Relaxed structures from a DFT study of interstitial H near the interface of amorphous Al2O3 on amorphous InGaZn4O7

They can include metastable forms and reference structures, such as a clean host or a free molecule. Learned potentials proposed many of the starting structures, and made any amorphous part.

A periodic cell (Al52Ga11HIn11O155Zn44, charge -1), relaxed in r2SCAN:
274
Lattice="11 0 0 0 11 0 0 0 25.5228" pbc="T T T"
Zn 3.496 4.343 0.006
Zn 0.825 1.546 0.165
O 8.563 7.716 0.229
Al 10.536 4.632 0.398
Zn 2.266 6.985 0.374
Zn 5.064 8.766 0.433
Ga 6.588 0.479 0.513
Zn 10.51 7.853 0.509
O 7.032 9.718 0.588
In 7.399 5.804 0.685
O 3.163 8.897 0.764
H 5.967 4.658 1.15
Zn 8.755 2.098 1.444
O 3.062 5.607 1.393
O 5.932 7.345 1.447
O 4.064 1.847 1.51
O 10.626 1.51 1.797
O 6.873 1.263 2.133
O 0.935 7.559 2.145
In 7.752 8.416 2.144
O 10.887 4.487 2.167
In 5.834 3.171 2.34
O 8.005 3.643 2.276
Zn 4.527 6.468 2.401
Zn 1.434 5.643 2.564
O 8.407 6.446 2.563
Zn 2.448 8.883 2.617
Zn 10.778 10.81 2.659
Ga 3.176 0.988 2.862
O 9.614 9.283 2.954
O 1.762 10.69 2.954
Zn 0.389 2.752 3.175
O 4.881 4.878 3.43
Zn 10.648 7.717 3.623
O 3.847 7.904 3.634
O 2.263 2.419 3.737
In 8.993 4.775 3.674
O 7.035 9.572 3.698
O 4.433 10.999 3.79
Zn 6.367 0.587 3.873
O 5.559 2.489 4.413
Zn 5.325 8.94 4.443
O 2.006 5.473 4.458
Ga 8.735 10.017 4.604
O 10.351 0.173 4.719
In 3.47 3.825 4.694
O 10.306 3.343 4.767
Zn 5.793 5.754 4.891
O 1.033 8.453 4.918
O 10.016 6.331 4.979
Zn 1.172 10.434 4.978
Zn 2.687 7.295 5.093
O 7.753 0.432 5.379
O 7.636 5.025 5.354
O 6.415 7.398 5.602
Zn 4.318 0.539 5.659
In 0.438 4.848 5.752
O 9.009 8.654 5.828
Zn 9.494 1.587 5.89
Ga 8.198 6.871 5.918
O 4.688 4.637 6.144
O 2.462 0.225 6.186
In 6.498 3.244 6.202
O 5.095 9.773 6.193
In 10.844 8.026 6.644
O 1.884 3.572 6.662
O 3.323 7.719 6.859
Zn 6.678 10.809 6.902
O 5.422 1.457 7.035
Zn 1.557 1.646 7.023
O 8.246 2.458 7.159
Zn 5.402 8.168 7.255
O 0.621 6.186 7.423
Zn 2.862 9.602 7.4
O 10.745 1.473 7.595
O 8.784 6.893 7.75
O 0.879 9.396 7.721
Zn 4.72 5.117 8.011
O 6.292 4.037 8.245
Zn 2.384 6.822 8.257
O 6.788 9.621 8.43
Zn 9.738 2.876 8.538
Ga 2.017 3.835 8.52
Zn 4.271 1.188 8.567
O 5.628 6.766 8.554
Zn 0.089 10.86 8.662
Zn 7.033 2.34 8.792
Zn 7.335 5.639 8.848
O 2.599 2.12 8.903
Zn 10.275 5.744 8.922
O 3.89 10.303 8.926
O 3.143 5.126 9.143
In 8.387 8.517 9.152
O 8.83 4.487 9.348
O 0.428 4.018 9.402
O 9.534 10.165 9.709
O 5.714 1.413 9.937
O 2.451 7.688 9.924
O 8.595 2.061 10.088
Zn 5.717 10.239 10.073
O 10.458 7.155 10.247
O 1.19 0.006 10.29
O 7.55 7.098 10.429
Zn 5.54 7.299 10.406
In 2.863 9.625 10.68
Ga 8.571 0.39 10.836
In 2.172 1.729 10.998
Ga 8.438 3.707 11.102
Ga 1.093 7.279 11.059
Zn 3.469 5.148 11.219
O 4.787 8.863 11.261
Ga 5.428 2.5 11.383
O 6.619 3.931 11.352
Zn 0.412 4.423 11.362
Zn 10.805 10.022 11.414
O 7.181 10.386 11.362
O 3.728 3.222 11.536
Zn 8.996 6.964 11.733
O 3.517 0.335 11.803
O 9.614 4.965 11.849
O 4.944 6.162 11.955
O 1.193 8.831 12.036
O 1.697 5.786 12.065
O 9.78 0.441 12.21
O 0.724 2.69 12.158
O 9.384 8.663 12.647
Zn 6.476 5.328 12.775
O 8.453 2.674 12.896
Zn 4.724 7.864 12.987
Zn 7.722 9.588 13.031
O 5.646 1.647 13.124
Ga 10.181 2.015 13.131
Al 4.132 0.561 13.409
O 7.997 6.253 13.625
Zn 10.997 8.606 13.678
Zn 9.668 5.317 13.802
O 2.998 7.565 13.885
Zn 4.295 3.297 14.032
Al 1.99 6.104 14.025
Ga 7.103 2.451 14.12
O 6.322 8.332 14.117
Zn 1.56 2.724 14.151
O 2.713 4.462 14.233
O 0.205 6.706 14.238
O 3.185 1.696 14.259
O 6.161 4.096 14.333
O 4.215 10.016 14.329
O 0.189 1.289 14.43
O 10.538 3.769 14.391
O 7.192 10.638 14.617
O 1.214 9.658 14.798
Al 2.835 8.965 14.935
Al 7.559 7.335 14.982
Al 5.759 9.779 15.268
Al 0.347 0.017 15.541
O 7.755 1.901 15.777
O 9.019 7.867 15.858
Al 8.098 0.197 15.989
O 4.335 5.733 16.005
O 1.814 6.054 15.985
O 9.695 10.46 15.965
Al 10.745 3.802 16.115
Al 2.952 4.46 16.136
Al 5.867 4.793 16.058
Al 0.177 6.753 16.072
O 4.56 3.266 16.162
O 1.481 3.266 16.258
O 6.842 6.376 16.254
O 5.308 0.184 16.561
O 10.08 5.453 16.586
O 3.153 8.511 16.596
O 6.294 8.9 16.713
O 0.933 0.506 17.045
O 7.351 4.158 16.971
Al 9.715 9.004 16.983
Al 4.806 1.799 17.124
O 0.323 8.252 17.068
O 9.82 2.873 17.216
Al 3.46 6.538 17.394
Al 1.604 1.989 17.525
Al 7.918 2.554 17.539
Al 8.479 5.41 17.506
O 7.705 10.993 17.729
Al 6.388 7.478 17.822
O 3.02 4.777 17.904
Al 1.907 8.768 17.858
O 3.262 1.529 17.964
Al 6.036 10.257 17.999
O 6.128 2.339 18.24
O 4.98 6.582 18.435
O 7.738 6.61 18.595
O 2.365 7.264 18.6
O 9.471 9.44 18.689
O 1.049 2.95 18.9
O 2.189 10.112 18.95
O 9.112 4.572 19.045
O 8.77 1.891 19.073
Al 10.158 3.088 19.067
O 5.99 8.828 19.102
Al 8.906 0.134 19.247
O 5.06 0.125 19.356
Al 3.306 0.414 19.37
Al 2.45 4.229 19.445
Al 5.644 3.072 19.767
O 3.825 3.099 20.031
O 6.401 4.659 20.049
O 1.07 5.329 20.022
Al 8.165 5.608 20.149
Al 5.154 5.917 20.072
Al 9.999 8.501 20.082
O 0.723 8.457 20.223
O 10.672 0.262 20.315
Al 2 6.993 20.312
O 9.357 6.962 20.46
O 3.496 5.607 20.557
Al 5.038 8.621 20.58
Al 1.199 10.188 20.568
O 7.723 10.835 20.563
Al 6.069 0.343 20.911
O 10.45 3.072 20.9
O 3.306 8.325 20.945
O 2.502 0.461 20.985
O 5.684 2.025 21.198
O 5.852 7.124 21.192
Al 0.521 4.381 21.367
O 9.437 9.147 21.641
Al 10.662 1.485 21.661
O 5.292 9.958 21.683
Al 3.949 2.675 21.813
O 2.144 3.759 21.991
O 8.389 5.496 22.011
O 1.801 6.649 22.112
Al 9.026 7.266 22.192
Al 8.393 10.479 22.23
Al 3.233 5.36 22.449
O 9.184 1.11 22.523
O 0.911 10.094 22.497
O 4.641 4.16 22.557
Al 2.974 8.073 22.721
Al 2.229 0.414 22.906
O 0.909 1.74 22.916
O 6.818 0.281 22.993
O 10.815 4.772 22.964
O 3.742 1.44 23.099
O 4.174 6.818 23.117
Al 5.949 7.103 23.116
O 7.638 7.763 23.109
O 7.554 3.329 23.341
O 10.432 7.48 23.277
Al 8.929 4.549 23.369
O 3.34 9.762 23.429
Al 5.133 10.347 23.447
Al 10.593 9.287 23.477
Al 7.879 1.62 23.587
Al 0.822 6.373 23.668
Al 1.351 3.392 23.772
Al 5.926 4.049 23.77
O 8.93 9.9 23.901
O 2.242 5.098 24.041
O 5.787 8.754 24.129
O 6.338 5.695 24.222
O 1.94 7.848 24.211
Al 7.705 8.815 24.598
O 2.169 0.341 24.944
O 5.042 0.259 25.047
O 5.074 3.138 25.011
O 0 3.207 25.026
Al 2.113 9.555 24.953
Al 3.864 1.667 25.092
O 2.454 2.778 25.081
O 8.961 4.876 25.122
O 0.287 9.449 25.181
O 7.994 1.437 25.3
O 0.342 6.133 25.448

A periodic cell (Al52Ga11HIn11O155Zn44, charge -1), relaxed in r2SCAN:
274
Lattice="11 0 0 0 11 0 0 0 25.5228" pbc="T T T"
H 4.525 6.709 0.126
Zn 0.538 1.318 0.154
O 5.554 3.807 0.213
O 8.62 7.729 0.18
Al 10.673 4.569 0.34
Zn 5.021 8.386 0.359
Ga 6.669 0.471 0.504
Zn 3.575 4.01 0.487
Zn 10.628 7.86 0.497
O 7.101 9.73 0.57
In 7.612 5.846 0.688
O 3.288 9.113 0.832
Zn 8.636 2.329 1.376
O 2.88 5.429 1.505
O 3.889 1.916 1.616
O 6.165 7.176 1.629
O 10.441 1.575 1.799
O 6.902 1.353 2.104
O 7.812 4.009 2.075
O 10.805 4.462 2.137
In 7.796 8.486 2.142
O 0.799 7.681 2.164
In 5.809 3.199 2.317
Zn 4.41 6.488 2.287
Zn 1.265 5.809 2.46
Zn 2.368 8.867 2.515
O 8.82 6.657 2.639
Zn 10.701 10.929 2.772
Ga 3.05 0.975 3
O 9.537 9.421 3.007
O 1.67 10.697 3.012
Zn 0.345 2.81 3.154
O 4.881 4.88 3.293
Zn 10.456 7.707 3.582
O 3.798 7.887 3.584
In 8.986 4.843 3.653
O 6.961 9.622 3.679
O 4.396 0.04 3.805
O 2.175 2.448 3.792
Zn 6.336 0.62 3.855
O 5.595 2.513 4.356
O 1.899 5.508 4.418
Zn 5.269 8.938 4.394
In 3.386 3.933 4.606
Ga 8.667 10.05 4.64
O 10.225 3.385 4.723
O 10.314 0.214 4.797
Zn 5.763 5.769 4.785
O 0.923 8.425 4.906
Zn 2.598 7.329 5.043
Zn 1.092 10.373 5.042
O 9.947 6.34 5.132
O 7.572 5.022 5.264
O 7.699 0.472 5.388
O 6.369 7.387 5.566
Zn 4.276 0.515 5.688
In 0.387 4.858 5.768
Zn 9.451 1.61 5.919
Ga 8.144 6.878 5.927
O 8.923 8.686 5.864
O 4.645 4.672 6.052
O 2.417 0.215 6.189
In 6.465 3.256 6.161
O 5.076 9.761 6.164
In 10.772 7.993 6.637
O 1.831 3.586 6.658
O 3.265 7.725 6.822
Zn 6.637 10.81 6.896
O 5.384 1.473 7.011
Zn 1.522 1.657 7.003
O 8.22 2.51 7.152
Zn 5.335 8.154 7.21
Zn 2.796 9.593 7.415
O 0.588 6.18 7.463
O 10.719 1.487 7.612
O 0.814 9.394 7.687
O 8.716 6.891 7.763
Zn 4.676 5.147 7.931
O 6.244 4.063 8.191
Zn 2.346 6.827 8.24
O 6.749 9.655 8.435
Zn 9.72 2.888 8.549
Ga 1.982 3.843 8.515
O 5.589 6.78 8.527
Zn 4.242 1.195 8.553
Zn 0.057 10.858 8.655
Zn 7.003 2.376 8.773
Zn 7.298 5.645 8.835
O 2.571 2.126 8.889
Zn 10.245 5.744 8.943
O 3.852 10.311 8.912
O 3.13 5.127 9.114
In 8.333 8.53 9.134
O 8.792 4.494 9.349
O 0.404 4.01 9.418
O 9.507 10.154 9.706
O 5.693 1.423 9.914
O 2.436 7.689 9.912
O 8.565 2.062 10.073
Zn 5.694 10.256 10.072
O 10.451 7.147 10.267
O 1.166 10.993 10.283
O 7.522 7.107 10.426
Zn 5.51 7.304 10.382
In 2.844 9.625 10.675
Ga 8.555 0.393 10.824
In 2.153 1.721 10.977
Ga 8.425 3.701 11.1
Ga 1.093 7.269 11.062
Zn 3.469 5.138 11.187
O 4.77 8.868 11.249
O 6.603 3.923 11.342
Ga 5.41 2.493 11.372
Zn 0.407 4.417 11.371
Zn 10.779 9.994 11.405
O 7.16 10.403 11.365
O 3.711 3.214 11.523
Zn 8.981 6.966 11.723
O 3.502 0.334 11.798
O 9.605 4.956 11.843
O 4.936 6.159 11.936
O 1.19 8.825 12.039
O 1.705 5.773 12.058
O 9.771 0.435 12.192
O 0.723 2.68 12.159
O 9.392 8.66 12.651
Zn 6.466 5.326 12.759
O 8.454 2.665 12.88
Zn 4.73 7.863 12.97
Zn 7.731 9.592 13.016
O 5.634 1.645 13.117
Ga 10.181 1.999 13.122
Al 4.124 0.546 13.404
O 7.995 6.246 13.607
Zn 0.009 8.594 13.684
Zn 9.662 5.3 13.791
O 3.009 7.542 13.875
Zn 4.301 3.278 14.024
Al 2.005 6.078 14.015
Ga 7.107 2.44 14.103
Zn 1.567 2.704 14.137
O 6.332 8.335 14.099
O 2.72 4.436 14.229
O 0.221 6.685 14.23
O 3.187 1.673 14.274
O 6.176 4.089 14.321
O 4.223 10 14.326
O 0.194 1.269 14.419
O 10.53 3.753 14.39
O 7.199 10.649 14.601
O 1.235 9.641 14.819
Al 2.854 8.934 14.934
Al 7.561 7.325 14.965
Al 5.779 9.772 15.253
Al 0.364 0.01 15.545
O 7.792 1.902 15.753
O 9.03 7.838 15.838
O 9.71 10.432 15.943
Al 8.124 0.194 15.967
Al 5.888 4.785 16.043
O 4.337 5.696 16.008
O 1.824 6.013 15.99
O 4.579 3.247 16.137
Al 10.757 3.783 16.11
Al 2.962 4.43 16.142
Al 0.193 6.719 16.056
O 6.806 6.385 16.224
O 1.489 3.255 16.257
O 5.314 0.167 16.555
O 10.103 5.431 16.591
O 3.177 8.436 16.582
O 6.356 8.91 16.696
O 7.388 4.164 16.966
Al 9.725 8.976 16.959
O 0.906 0.533 17.054
Al 4.824 1.791 17.096
O 0.329 8.209 17.056
O 9.842 2.872 17.237
Al 3.491 6.489 17.402
Al 1.613 1.996 17.532
Al 7.951 2.541 17.518
Al 8.535 5.382 17.532
O 7.731 0.026 17.714
Al 6.406 7.467 17.79
Al 1.92 8.674 17.83
O 3.282 1.539 17.947
O 3.06 4.718 17.934
Al 6.074 10.258 17.982
O 6.154 2.339 18.191
O 5.007 6.565 18.43
O 7.768 6.61 18.564
O 2.398 7.2 18.61
O 9.473 9.439 18.658
O 2.218 10.054 18.843
O 1.082 2.936 18.925
O 8.774 1.909 19.089
Al 10.186 3.083 19.1
O 9.152 4.58 19.082
O 5.981 8.825 19.072
Al 8.936 0.148 19.237
O 5.092 0.137 19.346
Al 3.331 0.356 19.275
Al 2.497 4.183 19.5
Al 5.73 3.083 19.717
O 6.439 4.681 20.035
Al 9.993 8.501 20.05
O 3.933 3.083 20.119
O 1.111 5.303 20.061
Al 8.169 5.627 20.15
Al 5.181 5.923 20.069
O 0.721 8.424 20.126
O 10.674 0.266 20.265
Al 1.998 6.97 20.322
Al 1.178 10.152 20.434
O 9.352 6.978 20.456
O 7.759 10.803 20.55
O 3.552 5.564 20.612
Al 5.04 8.628 20.563
O 2.45 0.414 20.816
Al 6.113 0.328 20.898
O 10.509 3.05 20.934
O 3.304 8.331 20.944
O 5.918 2.061 21.148
O 5.868 7.143 21.172
Al 0.529 4.395 21.43
O 9.508 9.177 21.624
Al 10.738 1.454 21.666
O 5.31 9.949 21.671
Al 4.286 2.607 21.861
O 2.147 3.791 22.034
O 8.346 5.551 22.013
O 1.803 6.669 22.131
Al 9.038 7.299 22.184
Al 8.42 10.481 22.224
O 0.953 10.048 22.371
O 9.227 1.138 22.515
Al 3.269 5.321 22.474
Al 2.342 0.308 22.624
Al 2.948 8.079 22.721
O 3.964 1.133 22.787
O 4.703 4.078 22.808
O 1.062 1.63 22.919
O 6.842 0.307 22.969
O 10.739 4.828 22.966
O 7.644 7.92 23.019
O 4.202 6.821 23.085
Al 5.984 7.202 23.086
Al 8.906 4.586 23.346
O 10.444 7.503 23.27
O 7.51 3.375 23.39
Al 10.629 9.305 23.409
Al 5.085 10.498 23.41
Al 7.882 1.662 23.538
O 3.274 9.81 23.467
Al 0.796 6.365 23.698
Al 1.662 3.287 23.773
O 8.981 9.944 23.886
Al 5.996 4.205 24.042
O 2.259 5.117 24.054
O 5.771 8.832 24.125
O 6.536 5.86 24.22
O 1.997 7.825 24.279
Al 7.74 8.866 24.581
O 3.063 2.742 24.712
Al 2.147 9.519 25.048
O 5.087 0.408 25.06
O 0.426 3.166 25.106
O 9.048 4.681 25.133
O 0.32 9.511 25.099
O 2.143 0.341 25.326
O 8.03 1.471 25.258
Zn 2.973 6.517 25.327
O 0.328 6.115 25.438
Al 3.623 1.294 25.475

A periodic cell (Al52Ga11HIn11O155Zn44, charge -1), relaxed in r2SCAN:
274
Lattice="11 0 0 0 11 0 0 0 25.5228" pbc="T T T"
Zn 3.389 4.365 0.148
Zn 0.526 1.355 0.187
O 8.511 7.707 0.246
Zn 4.944 8.59 0.232
O 5.375 3.899 0.27
Al 10.643 4.576 0.315
Zn 2.272 7.035 0.431
Ga 6.581 0.391 0.542
H 4.827 6.982 0.481
Zn 10.512 7.848 0.465
O 6.841 9.582 0.644
O 3.123 9.028 0.782
In 7.694 5.746 0.962
Zn 8.595 2.205 1.468
O 2.871 5.588 1.498
O 3.89 1.817 1.648
O 10.427 1.528 1.848
O 6.817 1.319 2.113
O 10.838 4.419 2.119
O 0.93 7.64 2.058
O 7.806 3.893 2.164
Zn 4.513 6.523 2.197
In 7.793 8.412 2.224
In 5.654 3.152 2.299
O 6.476 6.747 2.32
Zn 1.273 5.706 2.594
O 9.127 6.605 2.582
Zn 2.409 8.925 2.624
Zn 10.739 10.896 2.831
O 9.55 9.386 3.003
Ga 3.057 0.951 3.054
O 1.679 10.688 3.073
Zn 0.369 2.77 3.153
O 4.763 4.821 3.26
Zn 10.56 7.702 3.518
O 3.839 7.884 3.569
In 9.046 4.812 3.684
O 6.985 9.612 3.709
O 2.185 2.437 3.823
O 4.415 10.979 3.815
Zn 6.344 0.604 3.877
O 5.515 2.475 4.399
Zn 5.272 8.949 4.425
O 1.901 5.485 4.469
Zn 5.833 5.809 4.568
O 10.267 3.356 4.738
In 3.41 3.906 4.663
Ga 8.683 10.028 4.662
O 10.317 0.175 4.831
O 0.953 8.379 4.832
Zn 2.652 7.295 5.028
O 7.577 5.024 5.214
O 9.96 6.3 5.191
Zn 1.065 10.335 5.227
O 7.709 0.462 5.395
O 6.378 7.372 5.565
Zn 4.348 0.593 5.672
In 0.395 4.829 5.819
Zn 9.461 1.609 5.915
Ga 8.143 6.857 5.946
O 8.937 8.661 5.876
O 4.709 4.736 6.018
In 6.468 3.31 6.146
O 2.496 0.286 6.174
O 5.057 9.776 6.2
In 10.799 7.952 6.589
O 1.887 3.603 6.678
O 3.288 7.727 6.802
Zn 6.652 10.808 6.91
Zn 1.555 1.675 7.014
O 5.444 1.492 7.051
O 8.237 2.546 7.119
Zn 5.387 8.136 7.195
Zn 2.922 9.625 7.348
O 0.837 9.523 7.42
O 0.617 6.192 7.485
O 10.745 1.512 7.597
O 8.713 6.867 7.777
Zn 4.7 5.175 7.892
O 6.253 4.07 8.196
Zn 2.395 6.824 8.222
O 6.775 9.635 8.427
Zn 9.724 2.895 8.529
Ga 2.021 3.859 8.537
O 5.601 6.789 8.538
Zn 4.262 1.206 8.561
Zn 0.088 10.846 8.602
Zn 6.998 2.363 8.734
O 2.597 2.137 8.899
Zn 7.305 5.636 8.851
Zn 10.255 5.747 8.946
O 3.88 10.321 8.915
O 3.171 5.145 9.119
In 8.357 8.515 9.141
O 8.813 4.488 9.346
O 0.43 4.025 9.413
O 9.546 10.149 9.66
O 5.713 1.414 9.921
O 2.392 7.74 9.859
O 8.566 2.056 10.04
Zn 5.713 10.247 10.056
O 1.186 10.984 10.235
O 10.445 7.168 10.256
O 7.534 7.098 10.434
Zn 5.529 7.305 10.388
In 2.864 9.63 10.667
Ga 8.58 0.385 10.78
In 2.159 1.715 10.968
Ga 1.094 7.282 11.043
Ga 8.437 3.69 11.085
Zn 3.492 5.131 11.191
O 4.78 8.868 11.246
O 6.618 3.926 11.334
O 7.202 10.37 11.321
Ga 5.429 2.495 11.367
Zn 0.422 4.421 11.364
Zn 10.802 10 11.376
O 3.727 3.209 11.523
Zn 8.991 6.966 11.729
O 3.491 0.332 11.806
O 9.617 4.95 11.83
O 4.949 6.16 11.938
O 1.718 5.788 12.031
O 1.205 8.834 12.027
O 9.795 0.445 12.148
O 0.74 2.682 12.147
O 9.409 8.67 12.637
Zn 6.485 5.327 12.749
O 8.461 2.652 12.861
Zn 4.743 7.863 12.968
Zn 7.749 9.599 12.997
O 5.648 1.637 13.108
Ga 10.192 1.998 13.105
Al 4.132 0.552 13.403
O 8.014 6.25 13.595
Zn 0.024 8.61 13.666
Zn 9.676 5.294 13.776
O 3.015 7.552 13.857
Zn 4.315 3.286 14.014
Al 2.006 6.091 13.99
Ga 7.118 2.436 14.093
Zn 1.581 2.702 14.122
O 6.351 8.337 14.085
O 2.735 4.451 14.197
O 0.217 6.692 14.192
O 3.205 1.682 14.279
O 6.19 4.088 14.307
O 4.235 10 14.318
O 0.21 1.251 14.388
O 10.536 3.737 14.364
O 7.225 10.648 14.583
O 1.246 9.636 14.82
Al 2.867 8.935 14.926
Al 7.584 7.332 14.951
Al 5.798 9.778 15.231
Al 0.371 0.009 15.535
O 7.8 1.9 15.744
O 9.056 7.838 15.83
O 1.816 6.03 15.944
O 9.72 10.43 15.945
Al 8.135 0.193 15.961
Al 5.896 4.788 16.029
O 4.356 5.725 15.976
Al 0.181 6.734 16.021
O 4.596 3.268 16.133
Al 10.764 3.783 16.084
Al 2.967 4.466 16.105
O 1.503 3.27 16.219
O 6.846 6.381 16.214
O 5.342 0.18 16.523
O 10.103 5.429 16.546
O 3.19 8.437 16.577
O 6.362 8.907 16.675
O 7.393 4.161 16.948
O 0.909 0.546 17.038
Al 9.736 8.977 16.967
Al 4.841 1.8 17.085
O 0.337 8.204 17.054
O 9.857 2.861 17.205
Al 3.522 6.519 17.386
Al 1.628 2.01 17.492
Al 7.962 2.547 17.507
Al 8.536 5.391 17.492
O 7.741 0.012 17.706
Al 6.439 7.473 17.779
Al 1.924 8.674 17.821
O 3.285 1.526 17.904
O 3.06 4.765 17.883
Al 6.078 10.259 17.955
O 6.171 2.343 18.189
O 5.043 6.564 18.408
O 7.795 6.608 18.553
O 2.428 7.219 18.613
O 9.477 9.427 18.67
O 2.19 10.055 18.84
O 1.103 2.963 18.875
O 9.183 4.576 19.03
O 8.788 1.907 19.066
Al 10.209 3.076 19.066
O 6.006 8.83 19.055
Al 8.935 0.146 19.235
Al 3.312 0.357 19.248
O 5.075 0.133 19.29
Al 2.522 4.21 19.438
Al 5.728 3.096 19.713
O 3.929 3.117 20.009
O 6.479 4.686 20.041
O 1.168 5.302 20.069
Al 8.218 5.586 20.128
Al 5.228 5.94 20.052
Al 9.992 8.5 20.075
O 0.723 8.421 20.169
O 10.639 0.254 20.276
Al 2.058 6.975 20.332
Al 1.16 10.162 20.441
O 9.344 6.971 20.46
Al 5.064 8.653 20.547
O 7.743 10.825 20.546
O 3.609 5.595 20.6
O 2.432 0.435 20.799
Al 6.087 0.372 20.837
O 10.539 3.033 20.884
O 3.347 8.338 20.952
O 5.827 2.072 21.133
O 5.918 7.169 21.155
Al 0.626 4.312 21.397
O 5.291 10.005 21.622
Al 10.685 1.462 21.675
O 9.476 9.164 21.657
Al 4.078 2.67 21.801
O 2.313 3.691 21.97
O 8.501 5.422 21.999
O 1.909 6.669 22.131
Al 9.1 7.199 22.198
Al 8.375 10.491 22.228
O 0.913 10.091 22.389
Al 3.32 5.345 22.486
Al 2.294 0.36 22.617
O 9.191 1.129 22.551
Al 3.02 8.067 22.745
O 3.916 1.169 22.777
O 4.669 4.08 22.766
O 1.009 1.673 22.895
O 6.81 0.311 22.98
O 0.162 4.715 23.017
Al 6.009 7.169 23.036
O 4.274 6.822 23.125
O 7.711 7.725 23.105
O 10.502 7.453 23.242
Al 5.047 10.588 23.341
Al 10.576 9.275 23.373
O 3.265 9.83 23.448
O 7.279 3.258 23.535
Al 7.857 1.612 23.614
Al 8.183 4.793 23.567
Al 1.533 3.388 23.73
Al 0.895 6.311 23.658
O 8.89 9.886 23.897
O 5.805 8.857 24.002
Al 5.777 4.088 24.104
O 2.385 5.131 24.086
O 6.626 5.664 24.06
O 1.99 7.852 24.242
Al 7.66 8.805 24.584
O 2.948 2.768 24.721
Al 2.059 9.576 24.963
O 5.021 0.411 25.051
O 0.372 3.16 25.145
O 0.242 9.482 25.076
O 8.99 4.747 25.153
O 2.098 0.354 25.306
O 8.007 1.336 25.329
O 0.339 6.126 25.421
Al 3.562 1.355 25.485
